Relaxed crystal structures

Li2CoOS (P4/mmm), relaxed in r2SCAN:
{"group": "P4/mmm", "cell": {"a": 3.765, "c": 3.949}, "sites": [["O", "1a", 0, 0, 0], ["Co", "1b", 0, 0, 0.5], ["Li", "2f", 0, 0.5, 0], ["S", "1d", 0.5, 0.5, 0.5]]}

NaLiCoS2 (P21/c), relaxed in r2SCAN:
{"group": "P2_1/c", "cell": {"a": 6.695, "b": 7.899, "c": 6.763, "beta": 90.05}, "sites": [["Na", "4e", -0.0034, 0.1241, 0.2559], ["Co", "4e", 0.6249, 0.8682, 0.0811], ["Li", "4e", 0.6319, 0.3806, 0.085], ["S", "4e", 0.2777, 0.8849, 0.0713], ["S", "4e", 0.2659, 0.3645, 0.0944]]}

LiYCoN2 (P21/c), relaxed in r2SCAN:
{"group": "P2_1/c", "cell": {"a": 5.505, "b": 6.9, "c": 5.972, "beta": 90.16}, "sites": [["Y", "4e", -0.0144, 0.1262, 0.2581], ["Co", "4e", 0.6256, 0.8658, 0.0745], ["Li", "4e", 0.6126, 0.3895, 0.0945], ["N", "4e", 0.2635, 0.8848, 0.077], ["N", "4e", 0.2413, 0.3666, 0.0893]]}

Li2Co3S4 (C2/c), relaxed in r2SCAN:
{"group": "C2/c", "cell": {"a": 12.133, "b": 5.428, "c": 11.174, "beta": 115.74}, "sites": [["Co", "4e", 0, 0.7312, 0.25], ["Co", "8f", -0.0129, 0.7458, 0.9776], ["Li", "8f", 0.2343, 0.2191, 0.3608], ["S", "8f", 0.1148, -0.0398, 0.1752], ["S", "8f", 0.1157, 0.4927, 0.937]]}

KLiCoS2 (P21/c), relaxed in r2SCAN:
{"group": "P2_1/c", "cell": {"a": 7.091, "b": 5.568, "c": 11.14, "beta": 113.09}, "sites": [["K", "4e", 0.4999, 0.745, 0.125], ["Co", "4e", -0.0004, 0.0004, 0.1305], ["Li", "4e", -0.0005, 0.0003, 0.3789], ["S", "4e", 0.1987, 0.2204, 0.0496], ["S", "4e", 0.1982, 0.7506, 0.2995]]}

KLiCoO2 (P21/c), relaxed in r2SCAN:
{"group": "P2_1/c", "cell": {"a": 6.013, "b": 4.885, "c": 9.799, "beta": 113.34}, "sites": [["K", "4e", 0.4961, 0.7409, 0.1241], ["Co", "4e", -0.0014, 0.0012, 0.13], ["Li", "4e", 0.9985, 0.0008, 0.3803], ["O", "4e", 0.1658, 0.2448, 0.0402], ["O", "4e", 0.1744, 0.7519, 0.2924]]}

CsLiCoS2 (P21/c), relaxed in r2SCAN:
{"group": "P2_1/c", "cell": {"a": 7.556, "b": 5.734, "c": 11.448, "beta": 112.23}, "sites": [["Cs", "4e", 0.5002, 0.7423, 0.1251], ["Co", "4e", 0.0002, -0.0009, 0.1307], ["Li", "4e", 0.0003, -0.001, 0.3792], ["S", "4e", 0.1776, 0.2192, 0.0444], ["S", "4e", 0.1766, 0.7483, 0.294]]}

LiTlCoS2 (Imma), relaxed in r2SCAN:
{"group": "Imma", "cell": {"a": 11.145, "b": 13.133, "c": 5.569}, "sites": [["Tl", "4e", 0, 0.25, 0.7496], ["Tl", "4c", 0.25, 0.25, 0.25], ["Co", "8f", 0.1307, 0, 0], ["Li", "8f", 0.3795, 0, 0], ["S", "8h", 0, 0.0985, 0.2169], ["S", "8g", 0.25, 0.9027, 0.25]]}

LiTlCoS2 (I-4m2), relaxed in r2SCAN:
{"group": "I-4m2", "cell": {"a": 3.906, "c": 13.13}, "sites": [["Tl", "2a", 0, 0, 0], ["Co", "2c", 0, 0.5, 0.25], ["Li", "2d", 0, 0.5, 0.75], ["S", "4e", 0, 0, 0.3477]]}

LiTlCoS2 (Cccm), relaxed in r2SCAN:
{"group": "Cccm", "cell": {"a": 13.082, "b": 5.591, "c": 5.641}, "sites": [["Tl", "4f", 0.25, 0.75, 0], ["Co", "4a", 0, 0, 0.25], ["Li", "4b", 0, 0.5, 0.25], ["S", "8l", 0.0979, 0.2285, 0]]}

LiTlCoS2 (P21/c), relaxed in r2SCAN:
{"group": "P2_1/c", "cell": {"a": 7.61, "b": 8.039, "c": 6.794, "beta": 89.46}, "sites": [["Tl", "4e", 1.0073, 0.1253, 0.2568], ["Co", "4e", 0.6068, 0.8692, 0.0812], ["Li", "4e", 0.6266, 0.3799, 0.0805], ["S", "4e", 0.3031, 0.8894, 0.0707], ["S", "4e", 0.3034, 0.3596, 0.0968]]}
